Relaxed surfaces of YSb4Li5BaHg (P3m1)

Miller indices refer to the conventional cell with roughly a = 4.7 Å, c = 15.5 Å. A slab's termination, or an adsorbate's site, needn't be the most stable one. Unless it was free, the lattice is the bulk crystal's, which may come from another functional.

A (0001) slab (1 Ba, 1 Hg, 5 Li, 4 Sb and 1 Y atoms), relaxed in r2SCAN with the first 4 atoms held:
12
Lattice="4.6696 0 0 -2.3348 4.044 0 0 0 29.9254" pbc="T T F"
Sb 0 2.696 13.892
Hg 2.335 1.348 14.841
Li 0 0 15.859
Li 0 2.696 17.065
Li 0 0 8.189
Li 0 2.696 9.009
Sb 2.335 1.348 9.229
Ba 0 0 11.672
Sb 2.335 1.348 17.699
Y 0 0 19.547
Sb 0 2.696 21.053
Li 2.335 1.348 21.866

A (11-20) slab (5 Ba, 5 Hg, 25 Li, 20 Sb and 5 Y atoms), relaxed in r2SCAN with the first 12 atoms held:
60
Lattice="8.088 0 0 0 15.4718 0 0 0 25.1392" pbc="T T F"
Y 4.044 -0.001 12.57
Sb 6.74 1.612 12.57
Li 1.348 2.466 12.57
Li 4.044 3.812 12.57
Li 6.74 4.576 12.57
Sb 1.348 5.253 12.57
Ba 4.044 7.437 12.57
Sb 6.74 9.804 12.57
Hg 1.348 10.753 12.57
Li 4.044 11.771 12.57
Li 6.74 12.977 12.57
Sb 1.348 13.684 12.57
Sb 6.484 10.089 7.555
Li 7.018 13.07 7.623
Li 1.047 2.407 7.801
Li 6.962 4.289 7.847
Sb 1.49 5.112 7.822
Ba 3.965 7.379 7.818
Sb 1.623 13.72 7.803
Sb 6.515 1.476 7.909
Hg 0.976 11.001 8.096
Li 4.013 11.788 8.14
Li 3.914 3.545 8.237
Y 4.075 15.385 8.466
Ba 8.071 7.437 9.961
Sb 5.425 5.264 10.106
Sb 2.627 9.745 10.139
Hg 5.419 10.318 10.132
Y 8.008 15.441 10.191
Sb 2.612 1.695 10.294
Li 5.44 2.467 10.291
Li 0.127 3.833 10.282
Li 2.702 4.726 10.266
Li 2.609 12.849 10.274
Sb 5.416 13.499 10.311
Li 7.815 11.821 10.412
Li 7.815 11.821 14.727
Sb 2.612 1.695 14.845
Li 5.44 2.467 14.848
Sb 5.416 13.499 14.828
Li 0.127 3.833 14.857
Li 2.702 4.726 14.874
Li 2.609 12.849 14.865
Y 8.008 15.441 14.948
Sb 5.425 5.264 15.033
Sb 2.627 9.745 15
Hg 5.419 10.318 15.007
Ba 8.071 7.437 15.178
Y 4.075 15.385 16.673
Li 3.914 3.545 16.902
Hg 0.976 11.001 17.043
Li 4.013 11.788 17
Sb 6.515 1.476 17.231
Li 1.047 2.407 17.338
Li 6.962 4.289 17.292
Sb 1.49 5.112 17.317
Ba 3.965 7.379 17.321
Sb 1.623 13.72 17.336
Li 7.018 13.07 17.517
Sb 6.484 10.089 17.584

A (0001) slab (2 Ba, 2 Hg, 10 Li, 8 Sb and 2 Y atoms), relaxed in r2SCAN with the first 12 atoms held:
24
Lattice="4.6696 0 0 0 8.088 0 0 0 31.2718" pbc="T T F"
Sb 0 2.696 13.213
Sb 2.335 6.74 13.213
Li 2.335 1.348 14.067
Li 0 5.392 14.067
Li 0 0 15.413
Li 2.335 4.044 15.413
Li 0 2.696 16.177
Li 2.335 6.74 16.177
Sb 2.335 1.348 16.854
Sb 0 5.392 16.854
Ba 0 0 19.039
Ba 2.335 4.044 19.039
Li 0 8.013 8.432
Li 0 2.825 9.069
Li 2.335 6.66 9.459
Sb 2.335 1.296 9.622
Sb 0 5.447 9.805
Y 2.335 4.027 11.487
Y 0 0.009 11.615
Sb 2.335 6.769 21.602
Sb 0 2.649 21.822
Hg 0 5.401 21.933
Hg 2.335 1.277 22.419
Li 2.335 4.082 22.96

A (0001) slab (2 Ba, 2 Hg, 10 Li, 8 Sb and 2 Y atoms), relaxed in r2SCAN with the first 12 atoms held:
24
Lattice="4.6696 0 0 0 8.088 0 0 0 31.2718" pbc="T T F"
Sb 0 2.696 13.213
Sb 2.335 6.74 13.213
Li 2.335 1.348 14.067
Li 0 5.392 14.067
Li 0 0 15.413
Li 2.335 4.044 15.413
Li 0 2.696 16.177
Li 2.335 6.74 16.177
Sb 2.335 1.348 16.854
Sb 0 5.392 16.854
Ba 0 0 19.039
Ba 2.335 4.044 19.039
Li 0 8.008 8.438
Li 0 2.824 9.08
Li 2.335 6.664 9.491
Sb 2.335 1.295 9.627
Sb 0 5.445 9.816
Y 2.335 4.021 11.49
Y 0 0.013 11.615
Sb 2.335 6.777 21.614
Sb 0 2.633 21.79
Hg 0 5.391 21.92
Hg 2.335 1.278 22.505
Li 2.335 4.078 22.947

A (01-12) slab (3 Ba, 3 Hg, 15 Li, 12 Sb and 3 Y atoms), relaxed in r2SCAN with the first 12 atoms held:
36
Lattice="4.6696 0 0 0 17.4583 0 0 0 26.019" pbc="T T F"
Li 0 13.999 11.484
Li 2.335 4.68 11.792
Sb 2.335 15.25 12.351
Y 0 -0.001 12.718
Sb 0 5.904 12.673
Ba 2.335 8.465 12.856
Sb 0 11.186 12.954
Sb 2.335 2.053 13.165
Hg 2.335 12.652 13.709
Li 0 3.434 13.964
Li 0 14.178 14.432
Li 2.335 5.252 14.535
Li 2.335 12.085 7.998
Li 0 2.712 8.225
Sb 0 13.581 8.71
Sb 2.335 4.062 9.066
Ba 0 6.572 9.145
Hg 0 10.771 9.198
Sb 2.335 9.277 9.302
Y 2.335 15.577 9.357
Sb 0 0.147 9.678
Li 2.335 1.579 10.216
Li 0 3.428 10.813
Li 2.335 11.779 10.892
Li 2.335 16.416 14.79
Li 0 6.584 15.31
Y 2.335 2.003 16.163
Sb 0 17.197 16.203
Ba 0 10.438 16.404
Sb 2.335 7.814 16.535
Sb 0 3.915 16.792
Sb 2.335 13.043 16.816
Hg 0 14.507 17.131
Li 2.335 5.195 17.387
Li 2.335 15.991 17.524
Li 0 6.886 17.811

A (01-13) slab (8 Ba, 8 Hg, 40 Li, 32 Sb and 8 Y atoms), relaxed in r2SCAN with the first 36 atoms held:
96
Lattice="9.3392 0 0 -2.3348 19.6611 0 0 0 28.5292" pbc="T T F"
Ba 0 10.843 12.027
Ba 4.67 10.843 12.027
Hg 0 15.116 12.103
Hg 4.67 15.116 12.103
Sb 2.335 8.292 12.315
Sb 7.004 8.292 12.315
Li 2.335 16.749 12.536
Li 7.004 16.749 12.536
Li 0 18.53 12.852
Li 4.67 18.53 12.852
Y 2.335 2.494 13.435
Y 7.004 2.494 13.435
Sb 0 0.257 13.477
Sb 4.67 0.257 13.477
Sb 0 4.596 13.501
Sb 4.67 4.596 13.501
Li 2.335 6.099 14.035
Li 7.004 6.099 14.035
Li 0 7.99 14.265
Li 4.67 7.99 14.265
Sb 0 16.033 14.81
Sb 4.67 16.033 14.81
Li 2.335 9.423 14.854
Li 7.004 9.423 14.854
Ba 2.335 13.339 15.21
Ba 7.004 13.339 15.21
Hg 2.335 17.611 15.285
Hg 7.004 17.611 15.285
Sb 0 10.788 15.497
Sb 4.67 10.788 15.497
Li 0 19.244 15.718
Li 4.67 19.244 15.718
Li 0 1.364 16.035
Li 4.67 1.364 16.035
Y 0 4.99 16.618
Y 4.67 4.99 16.618
Sb 0.001 11.025 8.082
Sb 4.67 11.021 8.074
Li 0.004 2.873 8.612
Li 2.496 4.371 8.562
Li 6.851 4.38 8.578
Ba 2.317 8.224 8.741
Ba 7.024 8.22 8.752
Sb 0.004 5.628 9.004
Sb 4.669 5.838 9.14
Hg 2.339 11.926 9.173
Hg 7.001 11.925 9.172
Li 0.001 13.581 9.528
Li 4.669 13.583 9.522
Li 2.335 16.024 9.813
Li 7.004 16.03 9.809
Sb 2.283 2.033 10.225
Sb 7.055 2.044 10.255
Sb 0.008 17.468 10.261
Sb 4.661 17.469 10.256
Y 4.669 0.025 10.482
Y 7.005 19.637 10.521
Li 4.667 3.564 10.703
Li -0.001 3.625 11.007
Li 2.386 5.481 11.1
Li 6.945 5.455 11.138
Sb 2.335 13.574 11.524
Sb 7.004 13.579 11.52
Li -0.004 6.885 11.607
Li 4.671 6.967 11.643
Sb 2.344 7.121 16.524
Sb 6.996 7.113 16.521
Sb 2.332 2.759 16.579
Sb 7.003 2.692 16.725
Li -0.002 8.53 17.133
Li 4.671 8.582 17.192
Li 2.288 10.348 17.508
Li 7.05 10.368 17.508
Li 4.667 11.851 17.926
Sb -2.143 18.647 18.016
Sb 2.148 18.652 18.011
Hg 7.009 0.144 18.264
Li 0.003 11.903 18.287
Ba 4.672 15.98 18.378
Ba 0.001 15.787 18.538
Li 0.075 2.3 18.649
Li 4.596 2.299 18.65
Sb 2.422 13.324 18.781
Sb 6.919 13.32 18.78
Li 7.005 3.973 19.271
Li 2.335 3.804 19.408
Hg 2.337 0.915 19.488
Y 2.338 7.275 19.54
Y 7 7.292 19.542
Sb 0.004 5.149 19.721
Sb 4.666 5.157 19.723
Sb 0.003 9.347 19.75
Sb 4.671 9.503 19.839
Li 2.21 10.886 20.296
Li 7.134 10.887 20.299
Li 4.67 12.552 20.322
